Relaxed structures from a DFT study of these cases:
- solid Hf(C11H19O4)2(NEt2)2 (C11H19O4 has SMILES CC(C)(C)OC(=O)C=C([O-])OC(C)(C)C); molecular crystal, 4 formula units per primitive cell, an ordered model of a disordered crystal
- gaseous Hf(C11H19O4)2(NEt2)2 (C11H19O4 has SMILES CC(C)(C)OC(=O)C=C([O-])OC(C)(C)C); 4 formula units per primitive cell, an ordered model of a disordered crystal

They can include metastable forms, forms that only their symmetry keeps from distorting, and reference structures, such as a clean host or a free molecule. Many lattices were held, and may come from another functional.

The crystal (HfC30H58N2O8), relaxed in rev-vdW-DF2 with the lattice free:
{"group": "P-1", "cell": {"a": 13.329, "b": 15.998, "c": 17.118, "alpha": 83.18, "beta": 87.04, "gamma": 84.1}, "sites": [["C", "2i", 0.001, 0.6096, 0.1603], ["C", "2i", 0.0069, 0.6716, 0.6664], ["C", "2i", 0.008, 0.7039, 0.4883], ["C", "2i", 0.0084, 0.1916, 0.0084], ["C", "2i", 0.0264, 0.7547, 0.6161], ["C", "2i", 0.0351, 0.162, 0.1844], ["C", "2i", 0.0386, 0.4098, 0.695], ["C", "2i", 0.0419, 0.246, 0.1321], ["C", "2i", 0.0526, 0.935, 0.2884], ["C", "2i", 0.0562, 0.2627, 0.7667], ["C", "2i", 0.0642, 0.3561, 0.7724], ["C", "2i", 0.0923, 0.2443, 0.5322], ["C", "2i", 0.1026, 0.7721, 0.99], ["C", "2i", 0.127, 0.9562, 0.5183], ["C", "2i", 0.1309, 0.9238, 0.1529], ["C", "2i", 0.1373, 0.442, 0.036], ["C", "2i", 0.1479, 0.9062, 0.2412], ["C", "2i", 0.1586, 0.0327, 0.4636], ["C", "2i", 0.1603, 0.5132, 0.9713], ["C", "2i", 0.1786, 0.0071, 0.8948], ["C", "2i", 0.1882, 0.4766, 0.5085], ["C", "2i", 0.1885, 0.7685, 0.3231], ["C", "2i", 0.2095, 0.6813, 0.3216], ["C", "2i", 0.2252, 0.3342, 0.8427], ["C", "2i", 0.2337, 0.6262, 0.3899], ["C", "2i", 0.2414, 0.945, 0.262], ["C", "2i", 0.2585, 0.9534, 0.6572], ["C", "2i", 0.259, 0.68, 0.7806], ["C", "2i", 0.271, 0.1967, 0.2919], ["C", "2i", 0.2715, 0.4764, 0.4437], ["C", "2i", 0.2741, 0.3966, 0.4026], ["C", "2i", 0.2754, 0.547, 0.7107], ["C", "2i", 0.2823, 0.4379, 0.1717], ["C", "2i", 0.2916, 0.9208, 0.5782], ["C", "2i", 0.2938, 0.9965, 0.8969], ["C", "2i", 0.3069, 0.4118, 0.0889], ["C", "2i", 0.3104, 0.0675, 0.0161], ["C", "2i", 0.328, 0.345, 0.8359], ["C", "2i", 0.3303, 0.6095, 0.749], ["C", "2i", 0.3331, 0.6807, 0.1246], ["C", "2i", 0.3354, 0.908, 0.8787], ["C", "2i", 0.336, 0.2255, 0.651], ["C", "2i", 0.343, 0.0638, 0.8413], ["C", "2i", 0.3431, 0.1249, 0.1379], ["C", "2i", 0.3559, 0.0599, 0.0894], ["C", "2i", 0.3749, 0.4861, 0.4743], ["C", "2i", 0.3796, 0.165, 0.2694], ["C", "2i", 0.3815, 0.6873, 0.6203], ["C", "2i", 0.3948, 0.3123, 0.8956], ["C", "2i", 0.3975, 0.5644, 0.8138], ["C", "2i", 0.4204, 0.8104, 0.0782], ["C", "2i", 0.4228, 0.715, 0.0769], ["C", "2i", 0.4278, 0.6889, 0.9937], ["C", "2i", 0.428, 0.1103, 0.3394], ["C", "2i", 0.4438, 0.2362, 0.2386], ["C", "2i", 0.4489, 0.2117, 0.6307], ["C", "2i", 0.4561, 0.7453, 0.4936], ["C", "2i", 0.4649, 0.7019, 0.5697], ["C", "2i", 0.4849, 0.1175, 0.6364], ["C", "2i", 0.4917, 0.74, 0.3186], ["H", "2i", 0.0075, 0.3602, 0.4842], ["H", "2i", 0.0111, 0.3516, 0.8963], ["H", "2i", 0.0117, 0.0974, 0.7267], ["H", "2i", 0.0125, 0.1231, 0.0309], ["H", "2i", 0.0148, 0.1723, 0.2459], ["H", "2i", 0.0152, 0.4556, 0.8453], ["H", "2i", 0.0221, 0.8748, 0.8358], ["H", "2i", 0.0224, 0.3168, 0.2741], ["H", "2i", 0.0228, 0.7474, 0.241], ["H", "2i", 0.0319, 0.7148, 0.865], ["H", "2i", 0.0342, 0.0035, 0.2731], ["H", "2i", 0.037, 0.1941, 0.9466], ["H", "2i", 0.0401, 0.5958, 0.3186], ["H", "2i", 0.0456, 0.2033, 0.3872], ["H", "2i", 0.0474, 0.4768, 0.699], ["H", "2i", 0.049, 0.3618, 0.3597], ["H", "2i", 0.0508, 0.6937, 0.4327], ["H", "2i", 0.0627, 0.9225, 0.3521], ["H", "2i", 0.0658, 0.8927, 0.1376], ["H", "2i", 0.07, 0.9262, 0.4894], ["H", "2i", 0.076, 0.4085, 0.0169], ["H", "2i", 0.0771, 0.629, 0.672], ["H", "2i", 0.0786, 0.1816, 0.5629], ["H", "2i", 0.0787, 0.7883, 0.6464], ["H", "2i", 0.0811, 0.6077, 0.1744], ["H", "2i", 0.082, 0.2233, 0.8204], ["H", "2i", 0.0878, 0.9785, 0.5721], ["H", "2i", 0.0882, 0.3886, 0.6464], ["H", "2i", 0.0915, 0.5558, 0.9575], ["H", "2i", 0.0918, 0.0754, 0.4448], ["H", "2i", 0.0964, 0.2826, 0.1566], ["H", "2i", 0.1021, 0.242, 0.7158], ["H", "2i", 0.1071, 0.4702, 0.0896], ["H", "2i", 0.1086, 0.1235, 0.183], ["H", "2i", 0.1103, 0.7042, 0.0116], ["H", "2i", 0.1143, 0.4732, 0.4836], ["H", "2i", 0.1161, 0.9924, 0.136], ["H", "2i", 0.1345, 0.2769, 0.571], ["H", "2i", 0.1379, 0.7797, 0.9302], ["H", "2i", 0.141, 0.2344, 0.4794], ["H", "2i", 0.1457, 0.9618, 0.9401], ["H", "2i", 0.1457, 0.8053, 0.0278], ["H", "2i", 0.1476, 0.0715, 0.9044], ["H", "2i", 0.1561, 0.9937, 0.8367], ["H", "2i", 0.1846, 0.533, 0.5396], ["H", "2i", 0.1896, 0.4865, 0.9171], ["H", "2i", 0.1983, 0.9005, 0.119], ["H", "2i", 0.1997, 0.0119, 0.4107], ["H", "2i", 0.2002, 0.3921, 0.3783], ["H", "2i", 0.2039, 0.4201, 0.5511], ["H", "2i", 0.2053, 0.0111, 0.6499], ["H", "2i", 0.207, 0.655, 0.2661], ["H", "2i", 0.208, 0.0698, 0.4925], ["H", "2i", 0.2092, 0.7131, 0.7353], ["H", "2i", 0.212, 0.6522, 0.8299], ["H", "2i", 0.217, 0.5521, 0.9891], ["H", "2i", 0.2211, 0.9047, 0.696], ["H", "2i", 0.2236, 0.4917, 0.1715], ["H", "2i", 0.2252, 0.1431, 0.3074], ["H", "2i", 0.2255, 0.514, 0.7546], ["H", "2i", 0.2299, 0.5789, 0.6622], ["H", "2i", 0.2306, 0.0141, 0.2474], ["H", "2i", 0.2352, 0.2399, 0.2444], ["H", "2i", 0.2549, 0.3848, 0.2112], ["H", "2i", 0.2566, 0.9305, 0.3248], ["H", "2i", 0.2619, 0.7094, 0.0989], ["H", "2i", 0.2717, 0.2306, 0.3443], ["H", "2i", 0.2924, 0.3403, 0.445], ["H", "2i", 0.293, 0.1927, 0.6128], ["H", "2i", 0.3005, 0.8594, 0.9191], ["H", "2i", 0.3027, 0.7262, 0.8032], ["H", "2i", 0.3078, 0.9214, 0.2271], ["H", "2i", 0.3096, 0.2935, 0.6435], ["H", "2i", 0.3156, 0.128, 0.8542], ["H", "2i", 0.3184, 0.8996, 0.8181], ["H", "2i", 0.3205, 0.2011, 0.7128], ["H", "2i", 0.3245, 0.9689, 0.6867], ["H", "2i", 0.325, 0.057, 0.7805], ["H", "2i", 0.3286, 0.9711, 0.5401], ["H", "2i", 0.3302, 0.4989, 0.6872], ["H", "2i", 0.3309, 0.3979, 0.3535], ["H", "2i", 0.3336, 0.6957, 0.1856], ["H", "2i", 0.3348, 0.4663, 0.0502], ["H", "2i", 0.3366, 0.6115, 0.1253], ["H", "2i", 0.3499, 0.4568, 0.1969], ["H", "2i", 0.3506, 0.8422, 0.0524], ["H", "2i", 0.351, 0.8678, 0.5889], ["H", "2i", 0.351, 0.533, 0.8613], ["H", "2i", 0.354, 0.7071, 0.9671], ["H", "2i", 0.3582, 0.3773, 0.7817], ["H", "2i", 0.3709, 0.3622, 0.0916], ["H", "2i", 0.3733, 0.5426, 0.5054], ["H", "2i", 0.3824, 0.0581, 0.361], ["H", "2i", 0.3985, 0.4298, 0.5152], ["H", "2i", 0.3985, 0.0004, 0.1102], ["H", "2i", 0.4098, 0.7531, 0.3284], ["H", "2i", 0.4125, 0.273, 0.1857], ["H", "2i", 0.4178, 0.8988, 0.8848], ["H", "2i", 0.421, 0.8252, 0.1395], ["H", "2i", 0.4258, 0.0547, 0.8457], ["H", "2i", 0.4317, 0.4904, 0.4252], ["H", "2i", 0.4344, 0.1493, 0.3875], ["H", "2i", 0.4346, 0.8929, 0.3804], ["H", "2i", 0.4398, 0.61, 0.8385], ["H", "2i", 0.4412, 0.0855, 0.5979], ["H", "2i", 0.4435, 0.6196, 0.9958], ["H", "2i", 0.4474, 0.2789, 0.2838], ["H", "2i", 0.4517, 0.5158, 0.7905], ["H", "2i", 0.4608, 0.3234, 0.4108], ["H", "2i", 0.4733, 0.0885, 0.6975], ["H", "2i", 0.4784, 0.7899, 0.7754], ["H", "2i", 0.4846, 0.8365, 0.0442], ["H", "2i", 0.4861, 0.7192, 0.9562], ["H", "2i", 0.488, 0.3287, 0.6688], ["H", "2i", 0.4884, 0.2419, 0.744], ["H", "2i", 0.4958, 0.9166, 0.6776], ["Hf", "2i", 0.2159, 0.7715, 0.5042], ["Hf", "2i", 0.2217, 0.2602, 0.0198], ["N", "2i", 0.0707, 0.744, 0.5376], ["N", "2i", 0.0748, 0.236, 0.0505], ["N", "2i", 0.2099, 0.8913, 0.5385], ["N", "2i", 0.2233, 0.3792, 0.0541], ["O", "2i", 0.1682, 0.8124, 0.2524], ["O", "2i", 0.1722, 0.3686, 0.7798], ["O", "2i", 0.1799, 0.2955, 0.9025], ["O", "2i", 0.1851, 0.8073, 0.3851], ["O", "2i", 0.2428, 0.6486, 0.4579], ["O", "2i", 0.2462, 0.5438, 0.3783], ["O", "2i", 0.2562, 0.1321, 0.9859], ["O", "2i", 0.2884, 0.711, 0.6047], ["O", "2i", 0.2974, 0.1993, 0.1197], ["O", "2i", 0.3267, 0.9974, 0.9784], ["O", "2i", 0.3711, 0.2712, 0.9612], ["O", "2i", 0.374, 0.7778, 0.4632], ["O", "2i", 0.3823, 0.1044, 0.2095], ["O", "2i", 0.4054, 0.6456, 0.6909], ["O", "2i", 0.4546, 0.2493, 0.547], ["O", "2i", 0.4912, 0.3281, 0.8773]]}

A free molecule (30 C, 58 H, 1 Hf, 2 N and 8 O atoms), relaxed in rev-vdW-DF2:
99
pbc="F F F"
H -2.034 -3.767 0.229
H 4.275 0.19 -0.302
H 1.483 4.226 2.257
H 1.2 5.144 0.763
H 1.962 3.527 0.69
H -1.088 3.586 3.747
H -0.881 2.215 4.858
H -2.079 2.122 3.535
H -2.866 3.127 -3.268
H -1.829 2.428 -4.529
H -1.098 3.298 -3.15
H -5.105 1.652 -0.29
H -4.108 0.178 -0.468
H -4.549 1.143 -1.899
H -1.633 -2.145 4.409
H -2.538 -0.761 5.081
H -1.471 -0.521 3.674
H -3.432 0.46 2.337
H -4.598 0.173 3.659
H -4.881 -0.547 2.054
H -5.134 -2.773 3.236
H -4.726 -2.058 4.822
H -3.779 -3.436 4.19
H 0.391 -2.353 -4.849
H -0.206 -1.279 -3.554
H -1.24 -2.6 -4.171
H 1.779 -1.819 -2.043
H 2.478 -2.913 -3.268
H 2.128 -3.522 -1.63
H 0.806 -5.396 -2.705
H 1.084 -4.73 -4.34
H -0.583 -5.018 -3.762
H 1.061 -2.898 1.369
H 1.74 -4.118 2.478
H 2.571 -3.763 0.942
H 4.708 -3.317 2.214
H 3.884 -3.645 3.766
H 4.737 -2.095 3.515
H 1.9 -2.272 4.427
H 1.08 -1.205 3.252
H 2.631 -0.705 3.99
H 4.649 3.622 -3.096
H 4.648 2.175 -4.143
H 3.794 3.656 -4.665
H 2.562 0.792 -4.388
H 1.035 1.304 -3.608
H 1.697 2.238 -4.975
H 1.029 3.404 -2.112
H 2.561 4.287 -1.852
H 1.721 4.404 -3.42
H -0.942 4.104 1.574
H -0.478 3.525 -0.028
H 0.987 2.259 3.191
H 0.031 0.789 3.063
H -2.644 0.63 -2.992
H -0.89 0.772 -2.971
H -2.811 2.165 0.445
H -3.16 3.063 -1.034
O -2.883 -2.315 2.068
O -0.533 -3.427 -1.745
O 3.348 -1.273 1.501
O 3.296 1.723 -2.009
O -1.62 -0.607 1.232
O -0.363 -1.235 -1.15
O 1.271 -0.506 0.966
O 1.225 1.22 -1.195
C -2.026 -1.828 1.145
C -0.825 -2.397 -0.919
C 2.526 -0.5 0.755
C 2.504 1.068 -1.132
C -1.659 -2.749 0.16
C 3.193 0.261 -0.224
N -0.249 2.089 1.467
N -1.786 1.442 -1.221
C 1.194 4.132 1.199
C -1.076 2.487 3.808
C -1.909 2.614 -3.445
C -4.261 1.205 -0.838
C -2.169 -1.219 4.15
C -4.103 -0.281 2.786
C -4.307 -2.513 3.912
C -0.207 -2.31 -3.925
C 1.773 -2.847 -2.424
C 0.424 -4.694 -3.461
C 1.995 -3.316 1.767
C 4.122 -2.866 3.028
C 2.057 -1.56 3.601
C 4.045 3.028 -3.798
C 1.96 1.66 -4.076
C 1.963 3.726 -2.586
C -0.189 3.488 1.038
C -0.012 1.876 2.889
C -1.814 1.295 -2.671
C -2.99 2.039 -0.639
C -3.351 -1.533 3.236
C 0.385 -3.275 -2.9
C 2.832 -2.257 2.483
C 2.765 2.542 -3.123
Hf -0.381 0.616 0.035

A free molecule (30 C, 58 H, 1 Hf, 2 N and 8 O atoms), relaxed in rev-vdW-DF2:
99
pbc="F F F"
H 2.008 0.819 3.693
H -4.284 -0.136 -0.225
H -1.115 -3.263 -3.695
H -0.909 -1.991 -4.918
H -1.76 -1.632 -3.385
H 1.478 -4.347 -2.666
H 1.309 -5.129 -1.08
H 2.403 -3.729 -1.275
H 2.637 2.74 -3.769
H 1.47 4.026 -3.396
H 0.892 2.422 -3.933
H 5.084 0.417 -1.577
H 4.006 0.818 -0.207
H 4.362 2.036 -1.457
H 1.946 -3.608 3.076
H 2.914 -4.53 1.894
H 1.756 -3.301 1.322
H 3.62 -2.08 0.047
H 4.865 -3.227 0.616
H 5.045 -1.485 0.947
H 5.356 -2.085 3.383
H 5.067 -3.819 3.063
H 4.066 -2.951 4.263
H -0.895 5.183 1.212
H -0.176 3.737 0.449
H 0.794 4.734 1.572
H -2.007 2.212 1.362
H -2.821 3.584 2.163
H -2.316 2.17 3.123
H -1.107 3.764 4.672
H -1.535 5.172 3.657
H 0.178 4.828 4.036
H -2.5 -0.338 3.867
H -0.954 -0.831 3.109
H -1.557 -1.688 4.551
H -4.524 -1.848 3.75
H -3.581 -3.221 4.397
H -4.444 -3.382 2.841
H -1.538 -4.002 3.18
H -0.816 -3.031 1.867
H -2.298 -3.986 1.567
H -4.862 1.797 -4.185
H -4.979 3.126 -2.999
H -4.155 3.394 -4.562
H -2.946 3.863 -1.718
H -1.348 3.13 -2.048
H -2.11 4.193 -3.26
H -1.168 1.228 -3.778
H -2.657 0.633 -4.57
H -1.97 2.211 -5.036
H 1.233 -2.346 -3.65
H 0.606 -0.706 -3.465
H -0.673 -3.669 -1.538
H 0.218 -3.143 -0.116
H 2.349 3.029 -1.278
H 0.61 2.804 -1.439
H 2.89 -0.634 -1.969
H 3.149 0.634 -3.169
O 3.036 -1.216 2.683
O 0.322 2.508 2.946
O -3.217 -1.499 1.578
O -3.444 1.279 -2.099
O 1.711 -0.91 0.85
O 0.212 1.415 0.95
O -1.188 -0.964 0.693
O -1.315 0.776 -1.453
C 2.098 -0.511 2.014
C 0.697 1.502 2.122
C -2.456 -0.867 0.655
C -2.584 0.636 -1.279
C 1.634 0.618 2.693
C -3.199 -0.134 -0.289
N 0.427 -1.857 -1.736
N 1.687 1.044 -1.672
C -0.921 -2.188 -3.834
C 1.435 -4.157 -1.583
C 1.65 2.941 -3.325
C 4.173 0.965 -1.286
C 2.476 -3.544 2.113
C 4.316 -2.305 0.863
C 4.581 -2.86 3.295
C -0.211 4.334 1.368
C -2.038 2.818 2.276
C -0.796 4.371 3.809
C -1.858 -1.196 3.613
C -3.873 -2.692 3.479
C -1.761 -3.371 2.305
C -4.334 2.663 -3.76
C -2.304 3.423 -2.497
C -2.14 1.527 -4.189
C 0.406 -1.759 -3.197
C 0.286 -3.211 -1.215
C 1.577 2.484 -1.864
C 2.966 0.463 -2.087
C 3.588 -2.501 2.193
C -0.702 3.506 2.554
C -2.628 -2.193 2.749
C -3.005 2.231 -3.145
Hf 0.388 -0.139 -0.602
